Relaxed surfaces of InGaTe (P3m1)

Miller indices refer to the conventional cell with roughly a = 4.4 Å, c = 5.2 Å. A slab's termination, or an adsorbate's site, needn't be the most stable one. Unless it was free, the lattice is the bulk crystal's, which may come from another functional.

A (01-11) slab (5 Ga, 5 In and 5 Te atoms), relaxed in r2SCAN+rVV10 with the first 3 atoms held:
15
Lattice="4.1943 0 0 -2.0972 6.4042 0 0 0 26.4311" pbc="T T F"
In 0 4.141 13.153
Ga 2.097 6.229 13.186
Te 2.097 1.826 13.278
In 0 0.059 7.139
Te 0 4.01 7.221
Ga 2.097 2.176 7.506
Ga 0 4.14 10.068
In 2.097 2.045 10.29
Te 2.097 6.17 10.25
Ga 2.097 1.944 16.135
Te 0 3.915 16.272
In 2.097 6.259 16.262
In 2.097 1.912 18.997
Ga 0 4.091 19.17
Te 2.097 6.123 19.325

A (11-23) slab (10 Ga, 10 In and 10 Te atoms), relaxed in r2SCAN+rVV10 with the first 12 atoms held:
30
Lattice="7.2648 0 0 3.6324 8.2099 0 0 0 26.6343" pbc="T T F"
Te 8.476 3.915 11.212
Ga 2.422 1.283 11.337
In 7.265 6.793 11.38
Te 4.843 2.308 12.559
In 3.632 5.186 12.728
Ga 9.686 7.886 12.684
Te 1.211 0.701 13.907
Ga 6.054 6.279 14.031
In 7.265 3.579 14.075
Te 8.476 7.304 15.254
In 3.632 1.972 15.422
Ga 2.422 4.672 15.379
Te 1.205 0.826 7.125
Ga 6.049 6.245 7.272
In 7.34 3.506 7.587
Te 8.458 7.218 8.533
In 3.441 1.776 8.705
Ga 2.456 4.655 8.735
In 7.258 0.337 9.849
Te 4.842 5.588 9.88
Ga 5.853 2.935 9.967
Te 4.906 5.559 16.511
Ga 6.139 2.836 16.759
In 0.383 0.272 16.915
Ga 2.578 1.649 17.94
Te 8.485 4.002 17.893
Ga 9.014 7.69 18.299
In 6.369 6.909 18.899
Te 4.899 2.138 19.154
In 3.551 5.609 19.425

A (12-33) slab (20 Ga, 20 In and 20 Te atoms), relaxed in r2SCAN+rVV10 with the first 22 atoms held:
60
Lattice="11.0972 0 0 -1.5853 13.3841 0 0 0 25.1608" pbc="T T F"
Te 10.305 0.131 10.877
Te 9.512 6.823 10.877
In 0 4.137 11.103
In -0.793 10.829 11.103
Ga 1.585 1.67 11.498
Ga 0.793 8.362 11.498
Te 2.378 5.978 11.959
Te 1.585 12.67 11.959
In 3.963 3.292 12.185
In 3.171 9.984 12.185
Ga 5.549 0.825 12.58
Ga 4.756 7.517 12.58
Te 6.341 5.133 13.041
Te 5.549 11.825 13.041
In 7.927 2.447 13.267
In 7.134 9.139 13.267
Ga 8.719 6.672 13.662
Ga 7.927 13.364 13.662
Te 10.305 4.288 14.123
Te 9.512 10.98 14.123
In 0.793 1.602 14.349
In 0 8.294 14.349
Ga 7.156 11.803 7.361
Te 8.672 9.533 7.626
Te 9.503 2.905 7.665
In 10.264 6.613 7.832
In 10.921 0.249 7.859
Ga -0.211 10.965 8.337
Ga 0.705 4.093 8.441
Te 2.365 1.889 8.668
In 3.078 5.869 8.797
Te 1.559 8.645 8.755
In 2.387 12.505 8.831
Ga 4.65 3.318 9.489
Ga 3.872 9.955 9.492
Te 6.326 1.03 9.858
In 7.113 4.944 9.937
Te 5.523 7.708 9.864
In 6.166 11.678 10.022
Ga 8.748 2.54 10.306
Ga 7.887 9.262 10.291
Ga 1.692 5.82 14.661
Ga 0.916 12.546 14.663
Te 3.196 3.397 15.11
Te 2.384 10.115 15.135
In 4.842 0.773 15.368
In 4.032 7.432 15.368
Ga 5.581 4.856 15.814
Ga 4.832 11.597 15.884
Te 7.133 2.465 16.377
In 7.975 6.568 16.42
Te 6.287 9.13 16.372
In 7.273 13.305 16.431
Ga 9.489 3.91 16.873
Ga 8.624 10.599 16.853
Te 0.07 1.488 17.348
In -0.161 12.272 17.285
In 0.738 5.621 17.365
Te -0.753 8.319 17.371
Ga 1.596 9.951 17.942

A (01-12) slab (8 Ga, 8 In and 8 Te atoms), relaxed in r2SCAN+rVV10 with the first 10 atoms held:
24
Lattice="4.1943 0 0 0 8.9776 0 0 0 30.7474" pbc="T T F"
Te 2.097 3.752 12.327
Ga 0 1.835 12.907
In 2.097 8.833 13.572
Te 0 6.691 14.461
Ga 2.097 4.774 15.041
In 0 2.795 15.706
Te 2.097 0.653 16.596
Ga 0 7.713 17.175
In 2.097 5.734 17.84
Te 0 3.592 18.73
In 0 0.238 7.257
Te 2.097 6.878 8.039
Ga 0 5.128 8.865
In 2.097 2.982 9.155
Te 0 0.816 10.271
Ga 2.097 7.855 10.683
In 0 5.925 11.562
Ga 2.097 1.652 19.227
In 0 8.717 20.102
Te 2.097 6.541 20.791
Ga 0 4.615 21.447
In 2.097 2.572 21.96
Te 0 0.638 23.011
Ga 2.097 7.617 23.542

A (11-22) slab (10 Ga, 10 In and 10 Te atoms), relaxed in r2SCAN+rVV10 with the first 14 atoms held:
30
Lattice="6.7388 0 0 0 7.2648 0 0 0 30.1717" pbc="T T F"
Ga 5.479 4.843 11.512
In 2.843 3.632 12.094
Te 6.728 2.422 12.505
Ga 4.174 1.211 13.153
In 1.537 0 13.736
Te 5.423 6.054 14.146
Ga 2.869 4.843 14.795
In 0.232 3.632 15.377
Te 4.118 2.422 15.788
Ga 1.564 1.211 16.436
In 5.666 0 17.019
Te 2.812 6.054 17.429
Ga 0.258 4.843 18.077
In 4.36 3.632 18.66
In 0.113 7.127 7.415
Te 4.023 5.956 7.559
Ga 1.517 4.746 8.335
In 5.435 3.771 8.846
Te 2.645 2.388 9.275
Ga 0.051 1.368 9.894
In 4.195 7.199 10.304
Te 1.304 6.034 10.907
Te 1.504 2.444 19.024
Ga 5.688 1.272 19.874
In 3.078 7.157 20.283
Te 0.22 6.036 20.7
Ga 4.511 4.692 21.267
In 1.77 3.678 21.85
Te 5.587 2.47 22.394
Ga 3.09 1.271 22.822
